Relaxed surfaces of InGa2As3 (Cc)

Miller indices refer to the conventional cell with roughly a = 7.2 Å, b = 12.5 Å, c = 7.2 Å, beta = 109.3°. A slab's termination, or an adsorbate's site, needn't be the most stable one. Unless it was free, the lattice is the bulk crystal's, which may come from another functional.

A (010) slab with H added as an adsorbate (12 As, 8 Ga, 1 H and 4 In atoms, net moment 1 μB), relaxed in r2SCAN with the first 16 atoms held:
25
Lattice="7.1021 0 0 -2.3466 6.7143 0 0 0 24.6631" pbc="T T F"
As -0.018 2.68 5.713
As 2.208 5.849 5.775
In 6.856 0.18 6.41
Ga 2.12 3.531 6.435
As 3.703 2.417 7.888
Ga -1.074 3.295 7.858
Ga 1.297 6.637 7.93
As -1.02 5.758 8.153
As 0.002 2.394 9.904
As 2.467 5.941 10.019
In 2.456 3.303 10.06
Ga -2.266 6.663 10.109
In -1.095 3.303 12.103
As -1.084 5.941 12.144
Ga 1.286 6.663 12.054
As 3.553 2.394 12.259
As 2.453 5.775 14.059
Ga 4.75 6.652 14.114
As 0.168 2.402 14.279
Ga 2.519 3.294 14.318
Ga 5.629 3.402 15.734
As -1.045 5.771 16.025
In 3.846 0.06 16.374
As 3.501 2.714 16.507
H -1.993 6.072 17.166

A (010) slab with H added as an adsorbate (12 As, 8 Ga, 1 H and 4 In atoms), relaxed in r2SCAN with the first 16 atoms held:
25
Lattice="7.1021 0 0 -2.3466 6.7143 0 0 0 24.6631" pbc="T T F"
As -0.018 2.68 5.713
As 2.208 5.849 5.775
In 6.856 0.18 6.41
Ga 2.12 3.531 6.435
As 3.703 2.417 7.888
Ga -1.074 3.295 7.858
Ga 1.297 6.637 7.93
As -1.02 5.758 8.153
As 0.002 2.394 9.904
As 2.467 5.941 10.019
In 2.456 3.303 10.06
Ga -2.266 6.663 10.109
In -1.095 3.303 12.103
As -1.084 5.941 12.144
Ga 1.286 6.663 12.054
As 3.553 2.394 12.259
As 2.527 5.76 14.011
As 0.113 2.443 14.249
Ga -2.24 6.659 14.245
Ga 2.462 3.269 14.322
In 3.297 0.209 15.777
Ga -1.126 3.276 16.232
As -1.311 5.767 16.296
As 3.564 2.707 16.412
H -0.374 2.788 17.503

A (010) slab with H added as an adsorbate (12 As, 8 Ga, 1 H and 4 In atoms, net moment 1 μB), relaxed in r2SCAN with the first 16 atoms held:
25
Lattice="7.1021 0 0 -2.3466 6.7143 0 0 0 24.6631" pbc="T T F"
As -0.018 2.68 5.713
As 2.208 5.849 5.775
In 6.856 0.18 6.41
Ga 2.12 3.531 6.435
As 3.703 2.417 7.888
Ga -1.074 3.295 7.858
Ga 1.297 6.637 7.93
As -1.02 5.758 8.153
As 0.002 2.394 9.904
As 2.467 5.941 10.019
In 2.456 3.303 10.06
Ga -2.266 6.663 10.109
In -1.095 3.303 12.103
As -1.084 5.941 12.144
Ga 1.286 6.663 12.054
As 3.553 2.394 12.259
As 2.528 5.741 14.015
Ga -2.297 6.706 14.157
As 0.12 2.461 14.278
Ga 2.483 3.249 14.331
In 3.424 0.284 15.795
As -1.115 5.636 16.011
Ga 5.907 3.145 16.28
As 3.508 2.734 16.507
H -0.388 2.768 17.554

A (010) slab with H added as an adsorbate (12 As, 8 Ga, 1 H and 4 In atoms, net moment 1 μB), relaxed in r2SCAN with the first 16 atoms held:
25
Lattice="7.1021 0 0 -2.3466 6.7143 0 0 0 24.6631" pbc="T T F"
As -0.018 2.68 5.713
As 2.208 5.849 5.775
In 6.856 0.18 6.41
Ga 2.12 3.531 6.435
As 3.703 2.417 7.888
Ga -1.074 3.295 7.858
Ga 1.297 6.637 7.93
As -1.02 5.758 8.153
As 0.002 2.394 9.904
As 2.467 5.941 10.019
In 2.456 3.303 10.06
Ga -2.266 6.663 10.109
In -1.095 3.303 12.103
As -1.084 5.941 12.144
Ga 1.286 6.663 12.054
As 3.553 2.394 12.259
As 2.458 5.775 14.044
Ga 4.77 6.653 14.15
As 0.168 2.405 14.268
Ga 2.513 3.299 14.316
Ga 5.628 3.426 15.726
As -1.012 5.766 16.006
In 3.836 0.103 16.31
As 3.5 2.705 16.485
H 2.246 6.057 17.667

A (010) slab with H added as an adsorbate (12 As, 8 Ga, 1 H and 4 In atoms, net moment 1 μB), relaxed in r2SCAN with the first 16 atoms held:
25
Lattice="7.1021 0 0 -2.3466 6.7143 0 0 0 24.6631" pbc="T T F"
As -0.018 2.68 5.713
As 2.208 5.849 5.775
In 6.856 0.18 6.41
Ga 2.12 3.531 6.435
As 3.703 2.417 7.888
Ga -1.074 3.295 7.858
Ga 1.297 6.637 7.93
As -1.02 5.758 8.153
As 0.002 2.394 9.904
As 2.467 5.941 10.019
In 2.456 3.303 10.06
Ga -2.266 6.663 10.109
In -1.095 3.303 12.103
As -1.084 5.941 12.144
Ga 1.286 6.663 12.054
As 3.553 2.394 12.259
As 2.499 5.796 14.047
Ga 2.441 3.356 14.204
Ga -2.245 6.625 14.238
As 0.155 2.429 14.29
H 4.141 1.452 15.12
Ga 5.721 3.617 15.739
As 3.658 2.448 16.186
As -1.421 5.885 16.443
In 1.226 6.239 16.408

A (010) slab (12 As, 8 Ga and 4 In atoms), relaxed in r2SCAN with the first 16 atoms held:
24
Lattice="7.1021 0 0 -2.3466 6.7143 0 0 0 24.6631" pbc="T T F"
As -0.018 2.68 5.713
As 2.208 5.849 5.775
In 6.856 0.18 6.41
Ga 2.12 3.531 6.435
As 3.703 2.417 7.888
Ga -1.074 3.295 7.858
Ga 1.297 6.637 7.93
As -1.02 5.758 8.153
As 0.002 2.394 9.904
As 2.467 5.941 10.019
In 2.456 3.303 10.06
Ga -2.266 6.663 10.109
In -1.095 3.303 12.103
As -1.084 5.941 12.144
Ga 1.286 6.663 12.054
As 3.553 2.394 12.259
As 2.532 5.752 14.015
Ga -2.259 6.632 14.232
As 0.148 2.411 14.275
Ga 2.474 3.288 14.306
Ga 5.669 3.53 15.728
In 3.304 0.173 15.754
As -1.348 5.848 16.383
As 3.529 2.674 16.45
